Relaxed structures: Fm-3m NdSe(100) on Pm-3m PbTiO3(100)

4 cells of NdSe(100) on 5 of PbTiO3(100), with [01-1] along [012]; the film is strained by +4.3% and +4.3% in the plane and −1.1% along its normal. The learned potential PET-MAD placed the film on the substrate, for up to three pairs of terminations. DFT then relaxed up to 6 Å on each side of the interface, with the rest of the substrate held and the rest of the film rigid, and the same atoms of each slab alone.

The interface (16 Nd, 75 O, 25 Pb, 16 Se and 25 Ti atoms), relaxed in r2SCAN+rVV10:
157
Lattice="3.9296 7.8592 0 -7.8592 3.9296 0 0 0 43.2" pbc="T T F"
O -2.101 1.958 6.573
Pb -7.421 3.977 6.588
Pb -3.491 3.977 6.588
Pb 0.438 3.977 6.588
O -6.03 5.888 6.573
O -2.101 5.888 6.573
O 1.829 5.888 6.573
Pb -3.491 7.907 6.588
Pb 0.438 7.907 6.588
O -2.101 9.817 6.573
Ti -1.837 1.986 8.447
Ti -5.766 5.916 8.447
Ti -1.837 5.916 8.447
Ti 2.093 5.916 8.447
Ti -1.837 9.846 8.447
O -0.039 1.934 8.495
O -6.017 3.921 8.456
O -2.087 3.921 8.456
O 1.842 3.921 8.456
O -3.969 5.864 8.495
O -0.039 5.864 8.495
O -2.087 7.851 8.456
O 1.842 7.851 8.456
O -3.969 9.793 8.495
O -0.039 9.793 8.495
O -2.051 1.951 10.47
Pb -7.649 3.962 10.502
Pb -3.72 3.962 10.502
Pb 0.21 3.962 10.502
O -5.981 5.88 10.47
O -2.051 5.88 10.47
O 1.879 5.88 10.47
Pb -3.72 7.891 10.502
Pb 0.21 7.891 10.502
O -2.051 9.81 10.47
O -3.93 1.965 12.431
Ti -1.965 1.965 12.431
O 0 1.965 12.431
O -5.894 3.93 12.431
O -1.965 3.93 12.431
O 1.965 3.93 12.431
Ti -5.894 5.894 12.431
O -3.93 5.894 12.431
Ti -1.965 5.894 12.431
O 0 5.894 12.431
Ti 1.965 5.894 12.431
O -1.965 7.859 12.431
O 1.965 7.859 12.431
O -3.93 9.824 12.431
Ti -1.965 9.824 12.431
Pb 0 0 14.395
O -1.965 1.965 14.395
Pb -3.93 3.93 14.395
Pb 0 3.93 14.395
O -5.894 5.894 14.395
O -1.965 5.894 14.395
O 1.965 5.894 14.395
Pb -3.93 7.859 14.395
Pb 0 7.859 14.395
O -1.965 9.824 14.395
O -3.93 1.965 16.36
Ti -1.965 1.965 16.36
O 0 1.965 16.36
O -5.894 3.93 16.36
O -1.965 3.93 16.36
O 1.965 3.93 16.36
Ti -5.894 5.894 16.36
O -3.93 5.894 16.36
Ti -1.965 5.894 16.36
O 0 5.894 16.36
Ti 1.965 5.894 16.36
O -1.965 7.859 16.36
O 1.965 7.859 16.36
O -3.93 9.824 16.36
Ti -1.965 9.824 16.36
Pb 0 0 18.325
O -1.965 1.965 18.325
Pb -3.93 3.93 18.325
Pb 0 3.93 18.325
O -5.894 5.894 18.325
O -1.965 5.894 18.325
O 1.965 5.894 18.325
Pb -3.93 7.859 18.325
Pb 0 7.859 18.325
O -1.965 9.824 18.325
Ti -1.96 5.89 20.243
Ti 1.954 5.906 20.223
Ti -1.966 1.978 20.259
Ti -5.899 5.878 20.252
Ti -1.938 9.812 20.256
O -0.008 1.957 20.387
O -5.908 3.922 20.356
O -1.967 3.912 20.365
O 1.949 3.956 20.411
O -3.925 5.89 20.375
O 0.012 5.896 20.388
O -1.999 7.848 20.383
O 1.952 7.857 20.431
O -3.951 9.828 20.434
O -0.011 9.817 20.356
Pb -3.896 7.872 22.033
Pb -3.93 3.911 22.107
Pb 0.074 3.952 22.085
Pb -3.915 11.747 22.081
Pb 0.115 7.848 22.185
O -1.922 5.798 22.306
O -5.884 5.875 22.28
O -2.057 1.959 22.432
O -1.944 9.84 22.368
O 1.848 6.008 22.645
Ti -5.887 5.809 24.087
Ti -2.016 5.876 24.115
Ti -1.884 9.745 24.187
Ti -1.84 2.094 24.253
O -3.955 5.837 24.321
O -2.16 7.806 24.304
O 0.026 1.784 24.355
O -5.993 3.865 24.425
O 1.86 3.837 24.462
Ti 1.743 5.734 24.49
O -0.085 9.73 24.638
O -1.867 3.932 24.701
O -3.947 9.758 24.739
O -0.136 5.91 24.776
O 1.947 8.172 25.097
Nd -4.039 7.657 25.846
Nd -7.73 3.87 25.968
Nd -1.032 4.851 26.86
Nd 0.578 9.052 26.863
Se 1.911 5.851 27.345
Se -4.03 4.092 27.38
Se -0.564 2.147 27.613
Se -1.772 7.65 27.6
Se -1.11 4.923 30.246
Se 0.809 8.846 30.242
Se -3.1 10.817 30.242
Nd -4.106 3.976 30.261
Nd 1.862 5.883 30.326
Se -5.077 6.89 30.269
Nd -0.119 1.954 30.418
Nd -2.174 7.879 30.416
Se -0.151 1.978 33.255
Se -4.081 3.943 33.255
Nd -1.132 4.928 33.285
Se 1.814 5.908 33.255
Nd -5.062 6.893 33.285
Se -2.116 7.873 33.255
Nd 0.833 8.858 33.285
Nd -3.097 10.823 33.285
Nd -0.153 1.979 36.134
Nd -4.082 3.944 36.134
Nd 1.812 5.909 36.134
Nd -2.117 7.873 36.134
Se -1.132 4.926 36.407
Se -5.062 6.891 36.407
Se 0.833 8.855 36.407
Se -3.097 10.82 36.407

The strained slab of Fm-3m NdSe(100) alone (16 Nd and 16 Se atoms), relaxed in r2SCAN+rVV10:
32
Lattice="3.9296 7.8592 0 -7.8592 3.9296 0 0 0 22.4" pbc="T T F"
Se -0.146 1.976 6.667
Se -4.076 3.941 6.667
Se 1.818 5.906 6.667
Se -2.111 7.871 6.667
Nd -1.129 4.924 7.015
Nd -5.059 6.888 7.015
Nd 0.836 8.853 7.015
Nd -3.094 10.818 7.015
Nd -0.146 1.976 9.715
Nd -4.075 3.941 9.715
Nd 1.819 5.906 9.715
Nd -2.111 7.87 9.715
Se -1.128 4.923 9.812
Se -5.058 6.888 9.812
Se 0.837 8.853 9.812
Se -3.093 10.818 9.812
Se -0.146 1.974 12.688
Se -4.076 3.939 12.688
Nd -1.128 4.924 12.718
Se 1.818 5.904 12.688
Nd -5.057 6.889 12.718
Se -2.111 7.868 12.688
Nd 0.837 8.853 12.718
Nd -3.092 10.818 12.718
Nd -0.148 1.974 15.567
Nd -4.077 3.939 15.567
Nd 1.817 5.904 15.567
Nd -2.113 7.869 15.567
Se -1.127 4.921 15.839
Se -5.057 6.886 15.839
Se 0.837 8.851 15.839
Se -3.092 10.816 15.839

The interface (16 Nd, 75 O, 25 Pb, 16 Se and 25 Ti atoms), relaxed in r2SCAN+rVV10:
157
Lattice="3.9296 7.8592 0 -7.8592 3.9296 0 0 0 43.2" pbc="T T F"
O -3.872 2.022 6.801
O 0.057 2.022 6.801
O -5.832 3.98 6.806
O -1.902 3.98 6.806
O -3.872 5.951 6.801
O 0.057 5.951 6.801
O -5.832 7.91 6.806
O -1.902 7.91 6.806
O 2.028 7.91 6.806
O -3.872 9.881 6.801
Ti -2.044 1.895 6.946
Ti -5.974 5.824 6.946
Ti -2.044 5.824 6.946
Ti 1.885 5.824 6.946
Ti -2.044 9.754 6.946
Pb -4.052 3.829 8.637
Pb -0.123 3.828 8.637
Pb -4.052 7.758 8.637
Pb -0.123 7.758 8.637
Pb 3.807 7.758 8.637
O -1.912 2.011 8.77
O -5.841 5.941 8.77
O -1.912 5.941 8.77
O 2.018 5.941 8.77
O -1.912 9.871 8.77
Ti -2.035 1.903 10.791
O -3.887 2.012 10.768
O 0.042 2.012 10.768
O -5.838 3.965 10.77
O -1.908 3.965 10.77
Ti -5.965 5.833 10.791
Ti -2.035 5.833 10.791
Ti 1.895 5.833 10.791
O -3.887 5.941 10.768
O 0.043 5.941 10.768
O -5.838 7.894 10.77
O -1.908 7.894 10.77
O 2.021 7.894 10.77
Ti -2.035 9.762 10.791
O -3.887 9.871 10.768
Pb 0 0 12.711
O -1.965 1.965 12.711
Pb -3.93 3.93 12.711
Pb 0 3.93 12.711
O -5.894 5.894 12.711
O -1.965 5.894 12.711
O 1.965 5.894 12.711
Pb -3.93 7.859 12.711
Pb 0 7.859 12.711
O -1.965 9.824 12.711
O -3.93 1.965 14.676
Ti -1.965 1.965 14.676
O 0 1.965 14.676
O -5.894 3.93 14.676
O -1.965 3.93 14.676
O 1.965 3.93 14.676
Ti -5.894 5.894 14.676
O -3.93 5.894 14.676
Ti -1.965 5.894 14.676
O 0 5.894 14.676
Ti 1.965 5.894 14.676
O -1.965 7.859 14.676
O 1.965 7.859 14.676
O -3.93 9.824 14.676
Ti -1.965 9.824 14.676
Pb 0 0 16.64
O -1.965 1.965 16.64
Pb -3.93 3.93 16.64
Pb 0 3.93 16.64
O -5.894 5.894 16.64
O -1.965 5.894 16.64
O 1.965 5.894 16.64
Pb -3.93 7.859 16.64
Pb 0 7.859 16.64
O -1.965 9.824 16.64
O -3.93 1.965 18.605
Ti -1.965 1.965 18.605
O 0 1.965 18.605
O -5.894 3.93 18.605
O -1.965 3.93 18.605
O 1.965 3.93 18.605
Ti -5.894 5.894 18.605
O -3.93 5.894 18.605
Ti -1.965 5.894 18.605
O 0 5.894 18.605
Ti 1.965 5.894 18.605
O -1.965 7.859 18.605
O 1.965 7.859 18.605
O -3.93 9.824 18.605
Ti -1.965 9.824 18.605
Pb -0.106 7.832 20.401
Pb -3.934 11.773 20.386
Pb -0.101 4.021 20.456
Pb -3.96 4.083 20.472
Pb -4.037 7.883 20.487
O -1.915 1.951 20.637
O -5.858 5.846 20.553
O -1.886 5.849 20.618
O 1.983 5.919 20.638
O -1.987 9.817 20.641
O -3.872 5.754 22.436
Ti -1.995 1.892 22.468
Ti -5.919 5.944 22.525
O -5.749 7.877 22.477
Ti -1.922 9.819 22.52
O -5.908 3.912 22.629
O -0.016 5.87 22.61
Ti 1.84 5.895 22.571
O -1.948 7.875 22.607
O 0.047 9.794 22.606
O 0.013 1.984 22.677
Ti -1.967 5.989 22.662
O 2.053 7.82 22.694
O -1.926 3.866 22.818
O -3.894 9.824 22.812
Pb -3.813 11.704 24.221
Pb -3.971 4.239 24.265
O -5.669 5.984 24.336
Pb -0.347 3.584 24.429
Pb -4.28 8.045 24.372
Pb -0.044 8.04 24.377
O 1.802 5.595 24.71
O -2.152 6.054 24.667
O -1.607 9.911 24.795
O -1.711 1.693 24.865
Nd -5.123 2.721 26.947
Nd 1.169 5.051 26.913
Nd -2.783 6.63 26.907
Nd -1.142 1.101 27.055
Se -2.01 3.882 27.331
Se -5.938 5.848 27.265
Se -3.955 9.818 27.327
Se -0.02 7.799 27.362
Se 0.966 4.883 30.039
Se -2.967 6.837 30.027
Se -1.015 0.954 30.094
Se -4.941 2.904 30.064
Nd -5.915 5.859 30.22
Nd -1.989 3.906 30.267
Nd -0.03 7.82 30.297
Nd -3.951 9.785 30.267
Nd -1.003 0.947 33.135
Nd -4.932 2.912 33.135
Se -1.987 3.892 33.105
Nd 0.962 4.877 33.135
Se -5.916 5.856 33.105
Nd -2.968 6.841 33.135
Se -0.022 7.821 33.105
Se -3.951 9.786 33.105
Nd -1.988 3.892 35.984
Nd -5.917 5.857 35.984
Nd -0.023 7.822 35.984
Nd -3.953 9.786 35.984
Se -1.003 0.944 36.257
Se -4.932 2.909 36.257
Se 0.962 4.874 36.257
Se -2.967 6.839 36.257
